Relaxed structures from a DFT study of these cases:
- MoCl5 adsorbed on a full inhibitor layer of isopropanol (bound by iPrOH → C3H7O* + ½ H2; 3.9 per nm²) on bare Mo(110)
- the reaction MoCl5 → MoCl4* + Cl* at a full inhibitor layer of isopropanol (bound by iPrOH → C3H7O* + ½ H2; 3.9 per nm²) on bare Mo(110)
- MoCl5 adsorbed on a full inhibitor layer of isopropanol (bound by iPrOH → C3H7O* + ½ H2; 3.9 per nm²), less one molecule per cell, on bare Mo(110)
- the reaction MoCl5 → MoCl4* + Cl* at a full inhibitor layer of isopropanol (bound by iPrOH → C3H7O* + ½ H2; 3.9 per nm²), less one molecule per cell, on bare Mo(110)

They can include metastable forms and reference structures, such as a clean host or a free molecule. Learned potentials proposed many of the starting structures, and made any amorphous part.

A slab (C18Cl5H42Mo89O6), relaxed in r2SCAN+rVV10 with the first 44 atoms held:
160
Lattice="12.9631 0 0 -6.1003 11.8623 0 0 0 27.5" pbc="T T F"
Mo 6.482 0 6
Mo 9.15 0.539 6
Mo 11.819 1.078 6
Mo 1.525 1.618 6
Mo 4.194 2.157 6
Mo 6.863 2.696 6
Mo 9.532 3.235 6
Mo -0.762 3.774 6
Mo 1.906 4.314 6
Mo 4.575 4.853 6
Mo 7.244 5.392 6
Mo -3.05 5.931 6
Mo -0.381 6.47 6
Mo 2.288 7.01 6
Mo 4.957 7.549 6
Mo 7.625 8.088 6
Mo -2.669 8.627 6
Mo 0 9.166 6
Mo 2.669 9.706 6
Mo 5.338 10.245 6
Mo -4.957 10.784 6
Mo -2.288 11.323 6
Mo 0 0 8.223
Mo 2.669 0.539 8.223
Mo 5.338 1.078 8.223
Mo 8.007 1.618 8.223
Mo 10.676 2.157 8.223
Mo 0.381 2.696 8.223
Mo 3.05 3.235 8.223
Mo 5.719 3.774 8.223
Mo 8.388 4.314 8.223
Mo -1.906 4.853 8.223
Mo 0.763 5.392 8.223
Mo 3.431 5.931 8.223
Mo 6.1 6.47 8.223
Mo 8.769 7.01 8.223
Mo -1.525 7.549 8.223
Mo 1.144 8.088 8.223
Mo 3.813 8.627 8.223
Mo 6.482 9.166 8.223
Mo -3.813 9.706 8.223
Mo -1.144 10.245 8.223
Mo 1.525 10.784 8.223
Mo 4.194 11.323 8.223
Mo 9.169 0.544 10.434
Mo 11.821 1.084 10.433
Mo 1.512 1.648 10.429
Mo 4.19 2.17 10.439
Mo 6.883 2.672 10.428
Mo 2.299 6.991 10.434
Mo 0.015 9.142 10.439
Mo -2.292 11.322 10.425
Mo 0.412 11.821 10.432
Mo 9.525 3.218 10.47
Mo -0.792 3.775 10.46
Mo 1.886 4.34 10.455
Mo 4.582 4.85 10.47
Mo 7.23 5.39 10.476
Mo 9.894 5.92 10.489
Mo -0.394 6.479 10.476
Mo 4.963 7.569 10.45
Mo 7.634 8.099 10.496
Mo -2.657 8.627 10.459
Mo 2.674 9.699 10.478
Mo 5.357 10.26 10.494
Mo -4.951 10.762 10.475
Mo 5.434 1.029 12.542
Mo 0.103 0.042 12.598
Mo 2.772 0.604 12.559
Mo 7.963 1.627 12.643
Mo 10.596 2.138 12.616
Mo 0.422 2.607 12.606
Mo 5.666 3.731 12.593
Mo 0.69 5.407 12.582
Mo 3.444 6.07 12.646
Mo 6.077 6.52 12.648
Mo 8.783 7.075 12.634
Mo -1.656 7.454 12.633
Mo 1.154 8.084 12.644
Mo 3.825 8.628 12.566
Mo -1.164 10.188 12.607
Mo 1.565 10.777 12.562
Mo 4.215 11.388 12.622
Mo 3.002 3.253 12.652
Mo 8.254 4.268 12.658
Mo -1.837 4.856 12.659
Mo -3.862 9.747 12.738
Mo 6.434 9.183 12.767
O 7.708 5.865 14.047
O 0.387 9.595 14.057
O 4.715 9.79 14.094
O 10.267 3.644 14.213
O 1.821 6.344 14.175
O 7.489 10.486 14.202
Mo 4.087 1.76 14.6
Cl -2.438 11.086 14.563
Cl 4.47 4.159 14.711
Cl 6.601 1.298 14.846
H -0.897 7.328 14.814
Cl 1.607 2.502 14.855
H 3.393 8.479 14.957
H -1.913 8.78 15.147
H 12.043 0.481 15.219
H 1.571 0.05 15.281
H 9.889 1.24 15.267
H 2.293 4.734 15.313
H -3.689 7.527 15.345
C 4.113 9.247 15.304
H 2.651 10.809 15.334
H -1.2 2.913 15.393
H 8.994 5.097 15.375
H -0.168 5.168 15.362
C 8.117 5.729 15.445
C 0.194 9.116 15.431
C 10.719 3.225 15.536
C 1.889 5.72 15.502
C -1.03 8.223 15.454
C -5.252 11.137 15.517
H 5.583 7.724 15.571
H 1.089 8.519 15.633
H 6.846 4.043 15.925
C 9.879 2.054 15.998
H 3.813 6.545 15.959
C 8.507 7.075 15.983
H 7.65 7.742 16.005
C 3.334 10.313 16.029
C 6.49 11.861 16.034
H 8.843 2.369 16.137
C 0.542 5.498 16.125
C 5.185 8.579 16.122
H -2.045 5.299 16.212
H -3.889 9.577 16.168
C 7.071 5.045 16.289
H 6.147 5.625 16.329
H 5.997 9.275 16.295
H 0.806 10.998 16.338
C 2.838 6.434 16.426
H -1.223 7.845 16.46
C 0.076 10.209 16.478
H -0.909 10.669 16.503
H 3.979 11.071 16.465
C 10.678 4.313 16.607
H 0.154 6.378 16.632
C -4.627 10.256 16.582
H 5.819 11.208 16.582
H -0.03 0.78 16.717
H 2.466 7.414 16.733
H 2.751 9.859 16.831
H 0.637 4.697 16.86
Cl 3.937 1.479 17.023
H 10.257 1.678 16.952
H 8.904 6.982 16.997
H 9.705 4.355 17.097
H 4.802 8.239 17.085
H 7.608 9.68 17.151
H 7.449 4.956 17.311
H 2.967 5.826 17.325
H -4.105 10.921 17.276
H -1.548 4.067 17.373
H 0.252 9.751 17.456

A slab (C18H42Mo88O6), relaxed in r2SCAN+rVV10 with the first 44 atoms held:
154
Lattice="12.9631 0 0 -6.1003 11.8623 0 0 0 25" pbc="T T F"
Mo 6.482 0 6
Mo 9.15 0.539 6
Mo 11.819 1.078 6
Mo 1.525 1.618 6
Mo 4.194 2.157 6
Mo 6.863 2.696 6
Mo 9.532 3.235 6
Mo -0.762 3.774 6
Mo 1.906 4.314 6
Mo 4.575 4.853 6
Mo 7.244 5.392 6
Mo -3.05 5.931 6
Mo -0.381 6.47 6
Mo 2.288 7.01 6
Mo 4.957 7.549 6
Mo 7.625 8.088 6
Mo -2.669 8.627 6
Mo 0 9.166 6
Mo 2.669 9.706 6
Mo 5.338 10.245 6
Mo -4.957 10.784 6
Mo -2.288 11.323 6
Mo 0 0 8.223
Mo 2.669 0.539 8.223
Mo 5.338 1.078 8.223
Mo 8.007 1.618 8.223
Mo 10.676 2.157 8.223
Mo 0.381 2.696 8.223
Mo 3.05 3.235 8.223
Mo 5.719 3.774 8.223
Mo 8.388 4.314 8.223
Mo -1.906 4.853 8.223
Mo 0.763 5.392 8.223
Mo 3.431 5.931 8.223
Mo 6.1 6.47 8.223
Mo 8.769 7.01 8.223
Mo -1.525 7.549 8.223
Mo 1.144 8.088 8.223
Mo 3.813 8.627 8.223
Mo 6.482 9.166 8.223
Mo -3.813 9.706 8.223
Mo -1.144 10.245 8.223
Mo 1.525 10.784 8.223
Mo 4.194 11.323 8.223
Mo 9.141 0.538 10.427
Mo 1.509 1.619 10.427
Mo 4.186 2.127 10.45
Mo 6.867 2.702 10.445
Mo -0.391 6.47 10.427
Mo 4.94 7.55 10.427
Mo 7.617 8.058 10.45
Mo -2.665 8.633 10.445
Mo 11.805 1.054 10.46
Mo 9.534 3.225 10.471
Mo -0.762 3.78 10.471
Mo 1.908 4.311 10.466
Mo 4.568 4.852 10.463
Mo 7.235 5.39 10.467
Mo 9.897 5.907 10.49
Mo 2.273 6.985 10.46
Mo 0.002 9.156 10.471
Mo 2.669 9.712 10.471
Mo 5.34 10.242 10.466
Mo -4.963 10.783 10.463
Mo -2.297 11.322 10.467
Mo 0.365 11.838 10.49
Mo 5.711 3.685 12.548
Mo -3.821 9.616 12.548
Mo 0.082 0.041 12.619
Mo 2.648 0.521 12.639
Mo 5.365 1.117 12.613
Mo 7.942 1.556 12.588
Mo 10.573 2.161 12.609
Mo 0.354 2.601 12.559
Mo 2.964 3.217 12.6
Mo -1.806 4.883 12.64
Mo 3.513 5.973 12.619
Mo 6.079 6.452 12.639
Mo 8.796 7.048 12.613
Mo -1.59 7.487 12.588
Mo 1.041 8.092 12.609
Mo 3.785 8.532 12.559
Mo 6.395 9.148 12.6
Mo 1.626 10.815 12.64
Mo 8.307 4.239 12.739
Mo 0.732 5.423 12.669
Mo -1.224 10.17 12.739
Mo 4.164 11.354 12.669
O 2.399 4.801 14.034
O 5.831 10.731 14.034
O 4.255 0.003 14.063
O 10.104 3.756 14.115
O 7.686 5.933 14.063
O 0.574 9.688 14.115
H 11.363 2.8 15.396
H 1.832 8.732 15.395
C 4.212 0.016 15.512
H 1.688 2.705 15.45
C 10.494 3.466 15.486
C 2.556 4.682 15.471
C 7.642 5.946 15.512
H 5.128 8.634 15.451
C 0.965 9.399 15.486
C 5.99 10.612 15.471
H 2.07 0.231 15.635
H 9.097 1.832 15.605
H 3.585 4.334 15.621
H 6.055 4.491 15.583
H -1.268 5.246 15.596
H 5.502 6.173 15.633
H -0.436 7.769 15.609
H 7.021 10.267 15.619
H -3.467 10.414 15.583
H 2.173 11.175 15.592
H -0.353 0.827 15.69
H 5.583 1.673 15.667
H 3.877 2.131 15.683
H 3.081 6.758 15.691
H 9.024 7.594 15.667
H 7.321 8.063 15.686
H 0.552 4.005 15.836
H 8.387 5.216 15.825
H 3.988 9.93 15.838
H -1.138 11.154 15.825
H 10.893 0.466 15.934
H 1.362 6.401 15.93
C 4.592 1.384 16.031
C 1.574 3.652 15.989
C 6.279 5.486 15.982
C 8.032 7.311 16.032
C 5.012 9.58 15.99
C -3.248 11.41 15.983
C 11.908 0.105 16.115
C 2.375 6.037 16.114
C 9.376 2.717 16.186
C -2.01 4.721 16.206
C -0.153 8.653 16.188
C 1.427 10.655 16.202
H 8.482 3.332 16.3
H -1.046 9.271 16.305
H 10.14 5.417 16.408
H 0.617 11.355 16.4
H 4.599 1.38 17.125
H 1.733 3.474 17.055
H 6.253 5.443 17.074
H 8.04 7.306 17.126
H 5.173 9.402 17.056
H -3.273 11.366 17.075
H 12.073 0.035 17.193
H 9.706 2.398 17.178
H -1.551 4.444 17.159
H 2.537 5.968 17.193
H 0.178 8.334 17.18
H 1.883 10.38 17.157

A slab (C18Cl5H42Mo89O6), relaxed in r2SCAN+rVV10 with the first 44 atoms held:
160
Lattice="12.9631 0 0 -6.1003 11.8623 0 0 0 27.5" pbc="T T F"
Mo 6.482 0 6
Mo 9.15 0.539 6
Mo 11.819 1.078 6
Mo 1.525 1.618 6
Mo 4.194 2.157 6
Mo 6.863 2.696 6
Mo 9.532 3.235 6
Mo -0.762 3.774 6
Mo 1.906 4.314 6
Mo 4.575 4.853 6
Mo 7.244 5.392 6
Mo -3.05 5.931 6
Mo -0.381 6.47 6
Mo 2.288 7.01 6
Mo 4.957 7.549 6
Mo 7.625 8.088 6
Mo -2.669 8.627 6
Mo 0 9.166 6
Mo 2.669 9.706 6
Mo 5.338 10.245 6
Mo -4.957 10.784 6
Mo -2.288 11.323 6
Mo 0 0 8.223
Mo 2.669 0.539 8.223
Mo 5.338 1.078 8.223
Mo 8.007 1.618 8.223
Mo 10.676 2.157 8.223
Mo 0.381 2.696 8.223
Mo 3.05 3.235 8.223
Mo 5.719 3.774 8.223
Mo 8.388 4.314 8.223
Mo -1.906 4.853 8.223
Mo 0.763 5.392 8.223
Mo 3.431 5.931 8.223
Mo 6.1 6.47 8.223
Mo 8.769 7.01 8.223
Mo -1.525 7.549 8.223
Mo 1.144 8.088 8.223
Mo 3.813 8.627 8.223
Mo 6.482 9.166 8.223
Mo -3.813 9.706 8.223
Mo -1.144 10.245 8.223
Mo 1.525 10.784 8.223
Mo 4.194 11.323 8.223
Mo 11.82 1.08 10.426
Mo 1.507 1.635 10.42
Mo 4.205 2.163 10.441
Mo 6.871 2.667 10.437
Mo 9.544 3.234 10.437
Mo 1.873 4.358 10.43
Mo 2.278 7.021 10.411
Mo -2.659 8.62 10.421
Mo -2.285 11.327 10.442
Mo 9.167 0.532 10.452
Mo -0.79 3.775 10.466
Mo 4.569 4.865 10.457
Mo 7.234 5.384 10.503
Mo 9.904 5.921 10.474
Mo -0.394 6.491 10.483
Mo 4.962 7.552 10.48
Mo 7.632 8.084 10.478
Mo -0.002 9.173 10.498
Mo 2.678 9.695 10.475
Mo 5.355 10.249 10.492
Mo -4.952 10.77 10.453
Mo 0.4 11.818 10.481
Mo 2.801 0.555 12.542
Mo 8.079 1.682 12.539
Mo 2.939 3.287 12.534
Mo 0.133 0.023 12.59
Mo 0.399 2.588 12.605
Mo 5.664 3.655 12.646
Mo 8.32 4.285 12.618
Mo 0.686 5.404 12.581
Mo 8.811 7.05 12.611
Mo -1.658 7.463 12.615
Mo 3.803 8.644 12.58
Mo -3.867 9.719 12.645
Mo -1.29 10.183 12.634
Mo 4.269 11.373 12.606
Mo 5.427 1.098 12.736
Mo 10.641 2.132 12.657
Mo -1.805 4.819 12.679
Mo 3.406 6.052 12.687
Mo 6.085 6.526 12.714
Mo 1.259 8.081 12.676
Mo 1.507 10.774 12.683
Mo 6.451 9.11 12.769
O 0.272 9.508 14.036
O 7.844 5.84 14.052
O 4.764 9.769 14.095
O -5.367 10.455 14.144
O 1.829 6.339 14.204
O 10.533 3.549 14.306
Mo 4.26 2.588 14.532
Cl 7.285 0.625 14.585
Cl 4.89 5.192 14.551
Cl 4.094 0.15 14.75
Cl 1.645 2.673 14.82
H -1.025 7.239 14.795
H 1.708 0.091 15.089
H 3.497 8.482 15.06
H -1.956 8.761 15.06
H 12.151 0.316 15.32
H 10.186 1.136 15.292
H -0.047 5.021 15.329
H 9.288 5.159 15.27
H 2.491 4.838 15.411
C 8.335 5.657 15.427
H -3.842 7.651 15.397
C -1.123 8.152 15.421
C 0.136 8.985 15.399
C 4.255 9.229 15.352
C -5.035 11.136 15.411
H -0.938 2.836 15.515
H 5.699 7.651 15.538
H 1.017 8.356 15.54
H 2.849 10.829 15.53
C 10.972 3.126 15.62
C 1.944 5.766 15.555
H 7.19 3.838 15.734
H -3.421 9.778 15.839
C 10.141 1.932 16.041
C 0.595 5.426 16.114
C 8.573 6.992 16.074
C 5.381 8.541 16.083
C 6.732 11.776 16.072
H 9.096 2.226 16.154
C 7.429 4.771 16.248
H 3.744 6.78 16.199
H 6.233 9.21 16.151
C 3.563 10.297 16.157
H -1.863 5.193 16.327
H 7.635 7.47 16.342
H -1.373 7.802 16.424
C -4.241 10.271 16.358
H 0.911 10.736 16.44
H 6.498 5.268 16.517
C 2.734 6.596 16.541
C 0.092 10.029 16.498
H -0.845 10.582 16.499
H 0.111 6.29 16.567
H 4.263 11.018 16.568
H 0.226 0.75 16.679
C -2.106 4.201 16.697
H 6.195 11.093 16.726
H 2.251 7.542 16.793
Cl 4.58 2.843 16.911
H 0.715 4.661 16.882
H -4.85 9.516 16.852
H 10.5 1.541 16.996
H 9.161 6.858 16.986
H 3.024 9.833 16.986
H 9.858 4.22 17.126
H 5.079 8.254 17.092
H -3.81 10.919 17.126
H 7.929 4.518 17.184
H -1.411 3.962 17.503
H 2.811 6.007 17.459
H 0.169 9.498 17.451

A slab (C15Cl5H35Mo89O5, net moment 0.9 μB), relaxed in r2SCAN+rVV10 with the first 44 atoms held:
149
Lattice="12.9631 0 0 -6.1003 11.8623 0 0 0 25" pbc="T T F"
Mo 6.482 0 6
Mo 9.15 0.539 6
Mo 11.819 1.078 6
Mo 1.525 1.618 6
Mo 4.194 2.157 6
Mo 6.863 2.696 6
Mo 9.532 3.235 6
Mo -0.762 3.774 6
Mo 1.906 4.314 6
Mo 4.575 4.853 6
Mo 7.244 5.392 6
Mo -3.05 5.931 6
Mo -0.381 6.47 6
Mo 2.288 7.01 6
Mo 4.957 7.549 6
Mo 7.625 8.088 6
Mo -2.669 8.627 6
Mo 0 9.166 6
Mo 2.669 9.706 6
Mo 5.338 10.245 6
Mo -4.957 10.784 6
Mo -2.288 11.323 6
Mo 0 0 8.223
Mo 2.669 0.539 8.223
Mo 5.338 1.078 8.223
Mo 8.007 1.618 8.223
Mo 10.676 2.157 8.223
Mo 0.381 2.696 8.223
Mo 3.05 3.235 8.223
Mo 5.719 3.774 8.223
Mo 8.388 4.314 8.223
Mo -1.906 4.853 8.223
Mo 0.763 5.392 8.223
Mo 3.431 5.931 8.223
Mo 6.1 6.47 8.223
Mo 8.769 7.01 8.223
Mo -1.525 7.549 8.223
Mo 1.144 8.088 8.223
Mo 3.813 8.627 8.223
Mo 6.482 9.166 8.223
Mo -3.813 9.706 8.223
Mo -1.144 10.245 8.223
Mo 1.525 10.784 8.223
Mo 4.194 11.323 8.223
Mo 9.159 0.559 10.447
Mo 1.519 1.612 10.442
Mo 4.185 2.132 10.438
Mo 6.88 2.71 10.433
Mo 9.533 3.234 10.434
Mo 7.21 5.428 10.441
Mo 9.913 5.91 10.432
Mo -0.399 6.456 10.44
Mo -2.66 8.629 10.45
Mo 11.826 1.061 10.464
Mo -0.773 3.757 10.469
Mo 1.892 4.303 10.48
Mo 4.572 4.855 10.463
Mo 2.275 6.983 10.451
Mo 4.951 7.576 10.469
Mo 7.618 8.069 10.467
Mo 0.004 9.154 10.479
Mo 2.668 9.714 10.466
Mo 5.331 10.261 10.459
Mo -4.958 10.783 10.481
Mo -2.286 11.321 10.463
Mo 0.383 11.849 10.498
Mo 5.662 3.699 12.538
Mo 0.122 0.007 12.616
Mo 5.388 1.155 12.562
Mo 0.354 2.627 12.609
Mo 2.97 3.244 12.599
Mo 8.36 4.332 12.601
Mo 0.724 5.411 12.622
Mo 3.458 5.99 12.616
Mo 8.745 7.094 12.58
Mo -1.611 7.518 12.555
Mo 1.069 8.101 12.6
Mo 3.773 8.518 12.568
Mo -3.745 9.726 12.559
Mo 1.655 10.808 12.625
Mo 4.206 11.231 12.618
Mo 2.691 0.516 12.664
Mo 8.049 1.605 12.696
Mo 10.692 2.14 12.667
Mo -1.954 4.838 12.684
Mo 6.068 6.463 12.734
Mo 6.463 9.124 12.704
Mo -1.209 10.213 12.767
O 2.381 4.811 14.037
O 5.811 10.786 14.047
O 4.371 0.108 14.082
O 0.566 9.675 14.108
O 7.297 7.566 14.152
Cl 6.684 4.594 14.574
Mo 9.318 3.497 14.825
Cl 11.245 2.1 15.065
Cl -2.008 5.343 15.092
Cl 7.867 1.561 15.158
H -0.222 7.297 15.18
H -3.374 8.262 15.294
H 1.844 8.587 15.258
H 5.005 2.402 15.358
C 0.903 9.126 15.431
C 4.612 0.286 15.509
H 1.337 2.883 15.471
C 2.556 4.666 15.48
H 8.178 6.321 15.517
C 7.692 7.297 15.547
H 6.281 9.485 15.52
H 3.86 9.732 15.526
C 5.87 10.492 15.483
H 5.666 0.046 15.644
H 3.514 4.149 15.596
H 3.401 6.64 15.638
H -5.323 11.707 15.567
H 3.318 1.968 15.731
C 4.365 1.715 15.914
H 0.467 4.36 15.926
H 5.606 6.889 15.936
C -0.172 8.154 15.856
H -1.148 8.639 15.863
H -2.286 10.184 15.881
H 4.005 11.458 15.939
C 1.418 3.829 16.019
C -4.231 8.303 15.974
H -4.621 9.322 15.978
C 4.472 10.476 16.045
C 2.644 6.024 16.131
H 1.683 6.53 16.069
H 1.724 11.023 16.078
C 6.805 11.431 16.217
H -3.411 11.503 16.196
C -2.369 11.194 16.275
H 12.405 0.476 16.545
C 6.495 7.209 16.481
C 1.155 10.187 16.479
H 0.023 7.785 16.866
H 0.227 10.555 16.917
H 4.578 1.837 16.979
H -3.882 8.054 16.979
H 6.278 8.155 16.98
H 1.583 3.596 17.074
Cl 8.833 4.017 17.144
H 4.501 10.222 17.107
H 7.205 10.925 17.099
H 2.912 5.912 17.184
H 6.707 6.462 17.248
H 1.739 9.737 17.285
H -2.094 11.184 17.332

A slab (C15Cl5H35Mo89O5), relaxed in r2SCAN+rVV10 with the first 44 atoms held:
149
Lattice="12.9631 0 0 -6.1003 11.8623 0 0 0 25" pbc="T T F"
Mo 6.482 0 6
Mo 9.15 0.539 6
Mo 11.819 1.078 6
Mo 1.525 1.618 6
Mo 4.194 2.157 6
Mo 6.863 2.696 6
Mo 9.532 3.235 6
Mo -0.762 3.774 6
Mo 1.906 4.314 6
Mo 4.575 4.853 6
Mo 7.244 5.392 6
Mo -3.05 5.931 6
Mo -0.381 6.47 6
Mo 2.288 7.01 6
Mo 4.957 7.549 6
Mo 7.625 8.088 6
Mo -2.669 8.627 6
Mo 0 9.166 6
Mo 2.669 9.706 6
Mo 5.338 10.245 6
Mo -4.957 10.784 6
Mo -2.288 11.323 6
Mo 0 0 8.223
Mo 2.669 0.539 8.223
Mo 5.338 1.078 8.223
Mo 8.007 1.618 8.223
Mo 10.676 2.157 8.223
Mo 0.381 2.696 8.223
Mo 3.05 3.235 8.223
Mo 5.719 3.774 8.223
Mo 8.388 4.314 8.223
Mo -1.906 4.853 8.223
Mo 0.763 5.392 8.223
Mo 3.431 5.931 8.223
Mo 6.1 6.47 8.223
Mo 8.769 7.01 8.223
Mo -1.525 7.549 8.223
Mo 1.144 8.088 8.223
Mo 3.813 8.627 8.223
Mo 6.482 9.166 8.223
Mo -3.813 9.706 8.223
Mo -1.144 10.245 8.223
Mo 1.525 10.784 8.223
Mo 4.194 11.323 8.223
Mo 1.533 1.611 10.425
Mo 6.867 2.711 10.449
Mo -0.752 3.76 10.444
Mo 9.891 5.936 10.44
Mo -0.38 6.464 10.445
Mo 7.603 8.096 10.445
Mo 9.14 0.546 10.451
Mo 11.818 1.057 10.452
Mo 4.198 2.139 10.459
Mo 9.541 3.231 10.455
Mo 1.903 4.3 10.498
Mo 4.565 4.838 10.459
Mo 7.231 5.422 10.454
Mo 2.273 6.97 10.454
Mo 4.958 7.565 10.469
Mo -2.672 8.62 10.462
Mo -0.003 9.137 10.468
Mo 2.659 9.69 10.456
Mo 5.326 10.264 10.487
Mo -4.966 10.786 10.469
Mo -2.288 11.323 10.459
Mo 0.367 11.838 10.476
Mo -3.793 9.707 12.537
Mo 0.096 0.056 12.612
Mo 2.681 0.53 12.645
Mo 5.425 1.116 12.592
Mo 7.964 1.481 12.625
Mo 10.633 2.182 12.65
Mo 0.294 2.616 12.599
Mo 3.015 3.226 12.615
Mo 5.741 3.721 12.639
Mo 8.346 4.345 12.593
Mo -1.889 4.795 12.555
Mo 3.471 5.968 12.618
Mo 6.022 6.461 12.607
Mo -1.591 7.541 12.596
Mo 1.04 8.054 12.639
Mo 3.738 8.527 12.552
Mo 1.626 10.783 12.622
Mo 4.185 11.22 12.634
Mo 0.788 5.465 12.739
Mo 8.682 7.117 12.708
Mo 6.531 9.131 12.729
Mo -1.21 10.154 12.747
O 4.34 0.008 14.04
O 5.826 10.838 14.034
O 2.522 4.769 14.094
O 0.593 9.655 14.113
O 7.1 7.466 14.188
Mo 9.81 3.912 14.62
Cl -0.447 4.117 14.644
Cl -2.682 6.493 14.65
Cl 9.422 1.482 14.792
Cl 7.198 3.886 14.838
H 0.354 0.79 15.342
H 1.906 8.704 15.339
H 4.014 4.602 15.459
C 2.927 4.745 15.502
H -0.227 7.518 15.546
C 0.994 9.297 15.48
C 6.037 10.849 15.481
C -1.699 11.842 15.496
H 6.123 1.274 15.604
H 2.283 2.695 15.58
H 5.378 6.092 15.641
H 7.821 6.16 15.575
H 3.067 6.888 15.61
C 7.266 7.095 15.603
H 6.877 10.17 15.624
H -3.57 10.785 15.621
H 4.571 2.115 15.672
H -4.17 8.626 15.703
H 4.406 9.449 15.651
H -1.108 10.958 15.729
H 1.887 11.247 15.704
H 2.396 0.673 15.834
C 12.53 0.365 15.971
H 11.686 1.054 15.976
C 5.105 1.219 15.995
C 2.593 6.065 16.148
H 1.511 6.212 16.145
C -0.074 8.436 16.116
C -3.089 11.664 16.056
C 2.305 3.571 16.232
C 5.923 6.83 16.229
H -1.032 8.96 16.165
C 4.797 10.329 16.169
H 4.025 11.095 16.178
H 5.327 7.738 16.295
C 1.354 10.513 16.309
C 8.092 8.115 16.367
H 1.288 3.785 16.56
H 0.487 10.995 16.756
H 7.472 8.855 16.874
H -0.052 0.285 16.993
Cl 9.922 4.198 17.032
H 5.153 1.216 17.087
H 2.908 3.333 17.111
H 8.68 7.593 17.126
H 0.223 8.17 17.133
H 2.009 10.2 17.124
H -3.043 11.539 17.141
H 2.942 6.071 17.184
H 6.07 6.432 17.237
H 5.023 10.058 17.203

A slab (C15Cl5H35Mo89O5, net moment 2.9 μB), relaxed in r2SCAN+rVV10 with the first 44 atoms held:
149
Lattice="12.9631 0 0 -6.1003 11.8623 0 0 0 25" pbc="T T F"
Mo 6.482 0 6
Mo 9.15 0.539 6
Mo 11.819 1.078 6
Mo 1.525 1.618 6
Mo 4.194 2.157 6
Mo 6.863 2.696 6
Mo 9.532 3.235 6
Mo -0.762 3.774 6
Mo 1.906 4.314 6
Mo 4.575 4.853 6
Mo 7.244 5.392 6
Mo -3.05 5.931 6
Mo -0.381 6.47 6
Mo 2.288 7.01 6
Mo 4.957 7.549 6
Mo 7.625 8.088 6
Mo -2.669 8.627 6
Mo 0 9.166 6
Mo 2.669 9.706 6
Mo 5.338 10.245 6
Mo -4.957 10.784 6
Mo -2.288 11.323 6
Mo 0 0 8.223
Mo 2.669 0.539 8.223
Mo 5.338 1.078 8.223
Mo 8.007 1.618 8.223
Mo 10.676 2.157 8.223
Mo 0.381 2.696 8.223
Mo 3.05 3.235 8.223
Mo 5.719 3.774 8.223
Mo 8.388 4.314 8.223
Mo -1.906 4.853 8.223
Mo 0.763 5.392 8.223
Mo 3.431 5.931 8.223
Mo 6.1 6.47 8.223
Mo 8.769 7.01 8.223
Mo -1.525 7.549 8.223
Mo 1.144 8.088 8.223
Mo 3.813 8.627 8.223
Mo 6.482 9.166 8.223
Mo -3.813 9.706 8.223
Mo -1.144 10.245 8.223
Mo 1.525 10.784 8.223
Mo 4.194 11.323 8.223
Mo 9.148 0.536 10.419
Mo 1.511 1.625 10.428
Mo 4.187 2.132 10.439
Mo 6.873 2.692 10.446
Mo -0.406 6.465 10.433
Mo 4.94 7.551 10.43
Mo 7.616 8.061 10.446
Mo -2.665 8.637 10.441
Mo 11.808 1.064 10.462
Mo 9.532 3.224 10.481
Mo -0.767 3.785 10.471
Mo 1.908 4.312 10.472
Mo 4.577 4.844 10.481
Mo 7.245 5.39 10.483
Mo 9.896 5.91 10.48
Mo 2.276 6.978 10.46
Mo 0.005 9.152 10.467
Mo 2.666 9.716 10.469
Mo 5.334 10.248 10.468
Mo -4.962 10.785 10.462
Mo -2.293 11.323 10.46
Mo 0.373 11.842 10.489
Mo 0.37 2.61 12.55
Mo -3.828 9.619 12.549
Mo 0.092 0.021 12.603
Mo 2.659 0.511 12.618
Mo 5.338 1.111 12.589
Mo 7.962 1.594 12.617
Mo 10.618 2.121 12.601
Mo 2.975 3.23 12.614
Mo 5.661 3.685 12.554
Mo 3.496 5.985 12.633
Mo 8.805 7.053 12.607
Mo -1.584 7.48 12.578
Mo 1.054 8.091 12.604
Mo 3.779 8.543 12.555
Mo 6.405 9.154 12.613
Mo 1.63 10.836 12.633
Mo 8.289 4.333 12.695
Mo -1.823 4.84 12.659
Mo 0.747 5.437 12.668
Mo 6.056 6.507 12.661
Mo -1.214 10.158 12.721
Mo 4.185 11.301 12.666
O 2.363 4.808 14.028
O 5.866 10.737 14.027
O -1.858 11.844 14.034
O 7.698 6.043 14.075
O 0.57 9.678 14.072
Cl 7.487 2.899 14.76
Cl 10.917 3.41 14.797
H 1.839 8.688 15.319
H 0.412 0.64 15.409
H 1.149 2.98 15.454
C 2.471 4.688 15.487
C 7.735 6.206 15.517
H -3.325 7.219 15.508
C 0.977 9.356 15.451
H -2.924 9.926 15.465
H 7.031 10.033 15.544
C 6.142 10.67 15.466
H 2.129 11.174 15.535
C -1.912 11.831 15.492
H 3.402 6.628 15.642
H 5.858 7.208 15.612
H -0.444 7.732 15.588
H 8.224 8.291 15.604
H -3.993 11.331 15.625
H 3.09 1.799 15.67
H 4.856 2.015 15.676
H 3.398 4.127 15.652
H 4.709 9.075 15.668
H 5.74 5.439 15.762
H -0.952 11.422 15.801
H 11.674 0.839 15.87
H 0.36 4.512 15.88
H 8.17 5.261 15.891
H 1.651 6.608 15.948
C 8.638 7.336 15.936
C -3.031 10.914 15.926
C 12.547 0.196 15.973
C 4.037 1.376 16.015
C 1.273 3.924 15.998
C 6.327 6.316 16.041
C 2.584 6.063 16.098
H 4.105 10.689 16.107
C -0.138 8.617 16.154
C 4.965 10.023 16.151
C 1.46 10.592 16.173
H -1.009 9.256 16.296
H 0.659 11.252 16.502
Mo 9.11 3.479 16.668
H 12.819 0.161 17.03
H 8.731 7.335 17.024
H -3.025 10.793 17.012
H 4.042 1.37 17.107
H 1.392 3.692 17.059
H 6.333 6.394 17.128
H 0.201 8.29 17.14
H 2.017 10.297 17.065
Cl 9.521 1.279 17.224
H 2.77 5.976 17.17
H 5.196 9.831 17.201
Cl -2.364 4.828 17.842
Cl 7.268 3.748 18.079
